Relaxed surfaces of TaMo3N6 (P63/mcm)

Miller indices refer to the conventional cell with roughly a = 5.0 Å, c = 10.2 Å. A slab's termination, or an adsorbate's site, needn't be the most stable one. Unless it was free, the lattice is the bulk crystal's, which may come from another functional.

A (10-13) slab with MoN2 beyond the crystal's formula (Mo25N50Ta8), relaxed in r2SCAN:
83
Lattice="4.9974 0 0 2.4987 16.5472 0 0 0 25.8535" pbc="T T F"
N 6.699 16.504 7.485
N 5.614 8.17 7.602
N 4.246 3.246 7.703
N 5.625 11.369 7.715
Mo 3.333 1.743 7.842
Mo 6.371 9.753 8.253
N 4.182 14.939 8.319
Mo 0.815 0.291 8.53
N 1.61 2.119 8.456
Ta 5.097 13.076 8.464
N 3.309 6.37 8.827
N 3.14 9.822 8.824
Mo 4.12 8.064 8.871
N 6.651 13.894 9.24
Mo 5.827 15.848 9.313
N 4.21 1.272 9.54
Ta 5.069 3.222 9.58
N 0.861 5.109 9.673
Mo 1.633 7.013 9.809
N 5.778 9.043 9.949
N 4.216 12.776 10.139
Mo 3.316 14.676 10.244
N 4.178 16.539 10.357
N 3.451 3.987 10.582
Mo 4.178 5.934 10.656
N 3.287 7.843 10.795
Ta 2.517 9.714 11.021
N 6.719 11.655 11.086
Mo 5.876 13.564 11.18
N 6.622 15.481 11.206
N 0.89 2.893 11.453
Mo 1.764 4.776 11.564
N 5.85 6.663 11.673
N 4.139 10.552 11.931
Mo 3.368 12.482 12.025
N 4.214 14.397 12.092
Ta 5.037 16.338 12.286
N 3.367 1.681 12.429
Mo 4.207 3.607 12.497
N 3.431 5.548 12.566
N 1.705 9.446 12.803
Mo 5.814 11.345 12.927
N 6.702 13.245 13.05
N 0.933 0.596 13.288
Mo 1.708 2.537 13.357
N 0.868 4.463 13.425
Ta 5.037 6.353 13.568
N 4.214 8.294 13.762
Mo 3.368 10.209 13.828
N 4.139 12.139 13.922
N 5.85 16.028 14.18
Mo 4.262 1.367 14.29
N 3.389 3.251 14.4
N 1.625 7.21 14.647
Mo 5.876 9.127 14.674
N 1.721 11.036 14.768
Ta 2.517 12.977 14.832
N 3.287 14.848 15.058
Mo 1.679 0.209 15.198
N 0.952 2.156 15.271
N 4.178 6.152 15.496
Mo 3.316 8.015 15.609
N 4.216 9.915 15.714
N 5.778 13.648 15.905
Mo 6.63 15.678 16.045
N 3.36 1.035 16.18
Ta 2.57 2.922 16.274
N 1.712 4.872 16.314
Mo 5.827 6.843 16.54
N 1.653 8.797 16.614
N 3.14 12.869 17.029
Mo 4.12 14.627 16.983
N 3.309 16.321 17.026
Mo 3.314 5.853 17.323
N 4.108 4.025 17.397
Ta 5.097 9.615 17.39
N 4.182 7.752 17.535
Mo 6.371 12.938 17.601
Mo 0.834 4.401 18.012
N 5.625 11.322 18.139
N 1.748 2.897 18.15
N 5.614 14.521 18.252
N 1.701 6.187 18.368

A (10-13) slab with Mo2N4Ta beyond the crystal's formula (Mo23N46Ta8), relaxed in r2SCAN:
77
Lattice="4.9974 0 0 2.4987 16.5472 0 0 0 24.8993" pbc="T T F"
N 3.041 4.861 7.048
N 3.144 8.044 7.265
Mo 3.839 6.392 7.769
N 1.821 11.684 7.855
N 6.399 15.429 7.852
Ta 2.656 9.777 8.007
Mo 6.042 13.725 8.199
N 0.783 2.952 8.287
N 5.616 6.428 8.335
Mo 1.597 4.659 8.354
N 4.217 10.57 8.806
N 4.245 14.284 8.797
Mo 3.425 12.518 8.999
N 3.288 1.625 9.15
Ta 5.073 16.207 9.211
Mo 4.105 3.58 9.273
N 3.268 5.632 9.447
N 1.758 9.44 9.665
Mo 5.865 11.345 9.793
N 6.743 13.277 9.97
N 0.899 0.529 10.054
Mo 1.643 2.496 10.117
N 0.758 4.42 10.272
Ta 5.041 6.318 10.512
N 4.249 8.272 10.608
Mo 3.417 10.186 10.737
N 4.176 12.11 10.841
Mo 4.216 1.35 11.028
N 5.815 15.987 10.972
N 3.32 3.239 11.119
N 1.658 7.164 11.445
Mo 5.896 9.1 11.554
N 1.739 11.011 11.652
Ta 2.549 12.93 11.866
Mo 1.65 0.217 11.996
N 0.902 2.144 12.02
N 3.327 14.841 12.003
N 4.232 6.055 12.303
Mo 3.343 7.95 12.45
N 4.232 9.845 12.596
N 3.327 1.059 12.896
N 5.899 13.756 12.88
Mo 6.648 15.682 12.903
Ta 2.549 2.97 13.034
N 1.739 4.888 13.248
Mo 5.896 6.799 13.346
N 1.658 8.736 13.455
N 3.32 12.66 13.78
Mo 4.216 14.549 13.871
N 3.316 16.459 13.927
N 4.176 3.789 14.058
Mo 3.417 5.713 14.162
N 4.249 7.627 14.291
Ta 5.041 9.581 14.388
N 5.755 11.479 14.628
Mo 6.641 13.403 14.782
N 5.897 15.37 14.845
N 1.746 2.623 14.929
Mo 0.868 4.555 15.107
N 1.758 6.46 15.235
N 3.268 10.267 15.452
Mo 4.105 12.319 15.626
N 3.288 14.274 15.749
Ta 2.574 16.239 15.689
Mo 3.425 3.381 15.901
N 4.245 1.615 16.103
N 4.217 5.33 16.094
Mo 6.594 11.24 16.545
N 5.616 9.472 16.564
N 5.78 12.948 16.612
Mo 1.044 2.175 16.701
Ta 2.656 6.122 16.893
N 1.402 0.47 17.047
N 1.821 4.215 17.044
Mo 3.839 9.507 17.131
N 3.144 7.856 17.634
N 3.041 11.039 17.851

A (10-13) slab with MoN2 beyond the crystal's formula (Mo25N50Ta8), relaxed in r2SCAN:
83
Lattice="4.9974 0 0 2.4987 16.5472 0 0 0 26.6281" pbc="T T F"
N 4.136 15.54 7.212
N 1.322 2.453 7.454
Mo 0.951 0.73 7.824
N 4.173 0.838 8.14
N 6.632 14.021 8.204
Mo 5.759 15.649 8.259
Ta 5.106 3.4 8.744
N 5.784 5.236 8.727
N 6.093 8.896 8.74
Mo 1.515 7.219 9.08
N 4.153 12.896 9.173
Mo 3.335 14.622 9.187
N 1.706 0.053 9.463
N 3.377 4.047 9.6
N 3.294 7.733 9.641
Mo 4.132 5.979 9.861
N 6.688 11.575 10.037
Ta 2.447 9.696 10.092
Mo 5.839 13.516 10.109
N 6.595 15.444 10.191
N 0.822 2.903 10.464
Mo 1.725 4.795 10.642
N 5.803 6.714 10.845
N 4.117 10.504 10.936
Mo 3.334 12.464 11.002
N 4.192 14.395 11.083
Ta 5.068 16.257 11.369
N 3.336 1.672 11.462
Mo 4.151 3.593 11.545
N 3.397 5.523 11.672
N 1.699 9.413 11.838
Mo 5.786 11.317 11.918
N 6.669 13.205 12.006
N 0.926 0.584 12.337
Mo 1.676 2.516 12.394
N 0.823 4.429 12.479
Ta 4.998 6.338 12.769
N 4.19 8.26 12.853
Mo 3.361 10.184 12.87
N 4.119 12.115 12.894
N 5.845 16.023 13.212
Mo 4.241 1.374 13.316
N 3.346 3.272 13.418
N 1.619 7.179 13.731
Mo 5.859 9.11 13.755
N 1.692 11.034 13.772
Ta 2.501 12.957 13.857
N 3.323 14.866 14.15
Mo 1.677 0.231 14.237
N 0.926 2.163 14.294
N 4.169 6.09 14.619
Mo 3.287 7.978 14.707
N 4.198 9.882 14.786
N 5.898 13.771 14.955
Mo 6.651 15.7 15.085
N 3.336 1.075 15.169
Ta 2.568 3.038 15.262
N 1.691 4.9 15.544
Mo 5.831 6.83 15.623
N 1.618 8.791 15.688
N 3.306 12.579 15.78
Mo 4.225 14.498 15.985
N 3.323 16.39 16.166
N 4.093 3.853 16.44
Mo 3.337 5.781 16.517
Ta 4.946 9.598 16.532
N 4.187 7.72 16.588
Mo 6.632 13.312 16.765
N 5.794 11.558 16.984
N 5.878 15.245 17.03
N 1.702 2.697 17.168
Mo 0.833 4.676 17.44
N 1.652 6.401 17.452
Mo 4.015 12.073 17.546
N 3.595 10.396 17.886
N 3.288 14.054 17.901
Ta 2.611 15.887 17.886
Mo 3.254 3.655 18.374
N 4.132 5.281 18.424
N 4.168 1.926 18.499
Mo 0.947 2.021 18.806
N 1.31 0.295 19.181
N 1.631 3.759 19.419

A (10-13) slab with Mo2N6Ta beyond the crystal's formula (Mo23N48Ta8), relaxed in r2SCAN:
79
Lattice="4.9974 0 0 2.4987 16.5472 0 0 0 25.8535" pbc="T T F"
N 4.469 11.449 7.478
N 0.694 2.983 7.647
N 4.333 14.577 7.703
N 3.885 5.411 8.186
Mo 3.651 12.961 8.215
N 3.194 1.618 8.327
Mo 4.193 3.637 8.437
Ta 4.85 16.322 8.467
N 6.859 12.918 8.731
N 1.732 9.599 8.768
Mo 5.838 11.241 8.821
N 0.785 0.532 9.257
Mo 1.556 2.512 9.342
N 0.684 4.33 9.712
Ta 4.992 6.089 9.705
N 4.173 8.291 9.697
Mo 3.381 10.138 9.833
N 4.204 12.195 9.911
N 5.749 15.984 10.127
Mo 4.139 1.347 10.244
N 3.234 3.223 10.328
N 1.576 7.147 10.559
Mo 5.818 9.093 10.646
N 1.7 11.018 10.779
Ta 2.466 12.87 11.027
N 3.251 14.837 11.086
Mo 1.592 0.206 11.188
N 0.826 2.112 11.25
N 4.131 6.062 11.474
Mo 3.257 7.952 11.546
N 4.16 9.83 11.67
N 5.841 13.731 11.927
Mo 6.598 15.671 12.02
N 3.259 1.041 12.088
Ta 2.466 2.992 12.228
N 1.647 4.872 12.445
Mo 5.813 6.8 12.489
N 1.573 8.731 12.547
N 3.268 12.623 12.795
Mo 4.159 14.525 12.927
N 3.268 16.428 13.058
N 4.072 3.773 13.306
Mo 3.315 5.704 13.365
N 4.145 7.631 13.409
Ta 4.964 9.511 13.625
N 5.758 11.462 13.765
Mo 6.598 13.38 13.833
N 5.841 15.32 13.926
N 1.661 2.674 14.184
Mo 0.758 4.552 14.307
N 1.633 6.442 14.38
N 3.325 10.392 14.604
Mo 4.091 12.298 14.665
N 3.251 14.214 14.768
Ta 2.466 16.18 14.826
N 4.199 1.486 15.075
Mo 3.32 3.411 15.207
N 4.074 5.356 15.295
N 5.732 9.28 15.526
Mo 6.637 11.157 15.61
N 5.749 13.067 15.727
N 1.705 0.309 15.942
Mo 0.882 2.366 16.02
Ta 2.493 6.415 16.148
N 3.183 8.174 16.141
N 1.674 4.212 16.156
Mo 4.055 9.992 16.511
N 3.284 11.971 16.596
Mo 3.339 1.262 17.032
N 4.231 2.905 17.085
N 6.859 16.133 17.123
Mo 1.694 8.866 17.416
Ta 4.85 12.729 17.386
N 5.692 10.885 17.527
Mo 3.651 16.089 17.638
N 1.386 7.093 17.668
N 3.193 9.52 18.207
N 4.333 14.474 18.151
N 1.97 1.054 18.375

A (10-13) slab with Mo3N6 beyond the crystal's formula (Mo24N48Ta7), relaxed in r2SCAN:
79
Lattice="4.9974 0 0 2.4987 16.5472 0 0 0 25.2866" pbc="T T F"
N 3.259 2.179 7.261
N 3.506 5.584 7.531
Mo 4.011 3.909 7.8
N 1.675 9.71 7.881
N 6.728 12.986 8.047
N 0.854 0.748 8.246
Mo 5.805 11.49 8.212
Mo 1.67 2.412 8.334
N 0.753 4.245 8.291
Ta 4.936 6.373 8.828
N 4.142 8.21 8.758
N 4.087 11.881 8.824
Mo 3.278 10.064 8.929
Mo 4.138 1.318 9.2
N 5.844 16.139 9.192
N 3.251 3.271 9.482
N 1.609 7.118 9.654
Mo 5.798 9.069 9.729
N 1.683 11.038 9.92
Ta 2.562 13.004 9.913
N 3.372 14.842 10.031
Mo 1.666 0.217 10.126
N 0.882 2.139 10.238
N 4.168 6.014 10.546
Mo 3.258 7.904 10.662
N 4.136 9.779 10.764
N 5.942 13.756 10.928
Mo 6.692 15.699 11.004
N 3.314 1.073 11.104
Ta 2.425 2.911 11.427
N 1.646 4.853 11.534
Mo 5.829 6.767 11.601
N 1.589 8.696 11.621
N 3.365 12.656 11.793
Mo 4.262 14.533 11.916
N 3.367 16.43 12.022
N 4.062 3.767 12.39
Mo 3.302 5.693 12.462
N 4.163 7.615 12.512
Ta 4.997 9.54 12.643
N 5.832 11.464 12.775
Mo 6.693 13.387 12.824
N 5.933 15.312 12.897
N 1.631 2.65 13.265
Mo 0.736 4.546 13.371
N 1.632 6.423 13.494
N 3.408 10.383 13.666
Mo 4.166 12.312 13.686
N 3.352 14.226 13.753
Ta 2.572 16.168 13.859
N 4.182 1.459 14.183
Mo 3.303 3.38 14.282
N 4.053 5.323 14.358
N 5.859 9.3 14.523
Mo 1.74 11.175 14.624
N 5.827 13.065 14.74
N 1.616 0.393 15.048
Mo 0.833 2.315 15.16
N 1.625 4.237 15.255
Ta 2.436 6.075 15.374
N 3.314 8.041 15.366
Mo 4.197 10.01 15.558
N 3.388 11.961 15.633
N 6.744 15.809 15.805
Mo 3.358 1.214 16.087
N 4.151 2.941 16.094
Mo 1.72 9.015 16.358
N 5.908 7.198 16.462
N 5.853 10.869 16.528
Ta 5.059 12.707 16.458
Mo 0.829 0.12 16.953
N 1.645 1.784 17.04
N 4.245 14.834 16.995
Mo 4.19 7.589 17.075
N 3.267 6.093 17.24
N 3.323 9.369 17.405
Mo 5.984 15.17 17.487
N 6.489 13.495 17.756
N 4.237 0.353 18.025

A (10-13) slab with Mo beyond the crystal's formula (Mo25N48Ta8), relaxed in r2SCAN:
81
Lattice="4.9974 0 0 2.4987 16.5472 0 0 0 25.8535" pbc="T T F"
N 0.808 3.123 7.494
N 4.431 11.389 7.558
N 4.359 14.573 7.73
Mo 1.703 4.771 7.845
Mo 3.624 12.939 8.248
N 3.283 1.609 8.327
N 3.508 5.409 8.279
Ta 4.883 16.282 8.474
Mo 4.099 3.559 8.565
N 1.683 9.516 8.799
N 6.861 13.031 8.847
Mo 5.885 11.241 8.857
N 0.824 0.551 9.255
Mo 1.618 2.504 9.353
N 0.772 4.431 9.547
N 4.15 8.238 9.626
Ta 4.884 6.323 9.704
Mo 3.352 10.175 9.762
N 4.219 12.214 9.93
N 5.768 15.979 10.145
Mo 4.166 1.333 10.258
N 3.294 3.208 10.387
N 1.552 7.131 10.54
Mo 5.817 9.093 10.619
N 1.717 11.005 10.774
Ta 2.462 12.89 10.995
N 3.267 14.84 11.088
Mo 1.607 0.205 11.194
N 0.85 2.126 11.253
N 4.119 6.031 11.458
Mo 3.245 7.945 11.535
N 4.148 9.83 11.636
N 5.849 13.734 11.926
Mo 6.619 15.664 12.03
N 3.274 1.036 12.112
Ta 2.447 2.946 12.324
N 1.643 4.862 12.458
Mo 5.803 6.791 12.479
N 1.568 8.723 12.524
N 3.282 12.63 12.794
Mo 4.171 14.525 12.927
N 3.282 16.421 13.06
N 4.067 3.781 13.329
Mo 3.304 5.713 13.375
N 4.142 7.641 13.395
Ta 4.946 9.558 13.529
N 5.773 11.468 13.742
Mo 6.619 13.386 13.823
N 5.849 15.316 13.928
N 1.649 2.673 14.217
Mo 0.746 4.559 14.319
N 1.621 6.472 14.395
N 3.349 10.377 14.601
Mo 4.105 12.299 14.659
N 3.267 14.211 14.766
Ta 2.462 16.16 14.858
N 4.216 1.498 15.08
Mo 3.318 3.411 15.235
N 4.051 5.372 15.313
N 5.793 9.296 15.466
Mo 6.665 11.171 15.596
N 5.768 13.072 15.708
N 1.72 0.29 15.923
Mo 0.853 2.328 16.092
Ta 2.385 6.181 16.15
N 1.652 4.266 16.227
N 3.271 8.072 16.306
Mo 4.117 9.999 16.5
N 3.323 11.952 16.598
Mo 3.387 1.262 16.996
N 6.861 16.02 17.006
N 4.182 2.987 17.055
Mo 1.6 8.944 17.289
Ta 4.883 12.768 17.38
N 5.782 10.894 17.527
N 6.006 7.094 17.574
Mo 3.624 16.112 17.606
Mo 4.201 7.733 18.009
N 4.359 14.478 18.124
N 1.932 1.115 18.296
N 3.306 9.381 18.36

A (10-13) slab with Mo beyond the crystal's formula (Mo25N48Ta8), relaxed in r2SCAN:
81
Lattice="4.9974 0 0 2.4987 16.5472 0 0 0 26.6281" pbc="T T F"
N 4.925 16.524 6.733
N 5.196 2.124 7.405
Mo 0.965 0.469 7.638
N 6.555 13.929 8.239
Mo 5.843 15.637 8.246
N 5.724 5.249 8.732
N 6.028 8.899 8.744
Ta 4.969 3.427 8.794
Mo 1.455 7.225 9.087
N 4.063 12.877 9.18
Mo 3.255 14.608 9.223
N 4.237 16.543 9.276
N 3.299 4.046 9.627
N 3.236 7.746 9.64
Mo 4.07 6 9.876
N 6.629 11.581 10.044
Ta 2.385 9.705 10.093
Mo 5.775 13.535 10.106
N 6.586 15.511 10.177
N 0.765 2.909 10.495
Mo 1.656 4.808 10.667
N 5.743 6.729 10.858
N 4.061 10.501 10.94
Mo 3.29 12.456 11.006
N 4.138 14.42 11.079
Ta 5.026 16.274 11.352
N 3.272 1.692 11.462
Mo 4.094 3.612 11.573
N 3.332 5.538 11.693
N 1.641 9.415 11.839
Mo 5.726 11.317 11.921
N 6.619 13.198 11.996
N 0.872 0.593 12.317
Mo 1.615 2.527 12.409
N 0.765 4.438 12.505
Ta 4.934 6.351 12.773
N 4.13 8.263 12.855
Mo 3.304 10.183 12.874
N 4.065 12.111 12.897
N 5.782 16.023 13.175
Mo 4.181 1.374 13.314
N 3.284 3.272 13.453
N 1.566 7.184 13.731
Mo 5.803 9.112 13.754
N 6.629 11.032 13.774
Ta 2.435 12.945 13.855
N 3.263 14.857 14.123
Mo 1.615 0.221 14.219
N 0.872 2.154 14.311
N 4.121 6.097 14.632
Mo 3.228 7.978 14.707
N 4.139 9.88 14.789
N 5.831 13.757 14.935
Mo 6.593 15.683 15.055
N 3.272 1.056 15.166
Ta 2.528 3.021 15.276
N 1.639 4.875 15.549
Mo 5.788 6.84 15.622
N 1.562 8.794 15.688
N 3.244 12.566 15.77
Mo 4.154 14.487 15.961
N 3.263 16.386 16.134
N 4.087 3.784 16.451
Mo 3.276 5.76 16.522
Ta 4.884 9.59 16.535
N 4.13 7.714 16.584
Mo 6.569 13.296 16.752
N 5.735 11.549 16.988
N 5.798 15.249 17.001
N 1.738 2.752 17.352
Mo 0.756 4.688 17.405
N 1.564 6.419 17.448
Mo 3.953 12.07 17.541
Ta 2.471 15.868 17.834
N 3.529 10.396 17.884
N 3.226 14.046 17.896
Mo 3.344 3.659 18.382
N 4.056 5.366 18.389
Mo 0.965 2.279 18.99
N 0.199 0.624 19.223
N 2.426 2.771 19.895
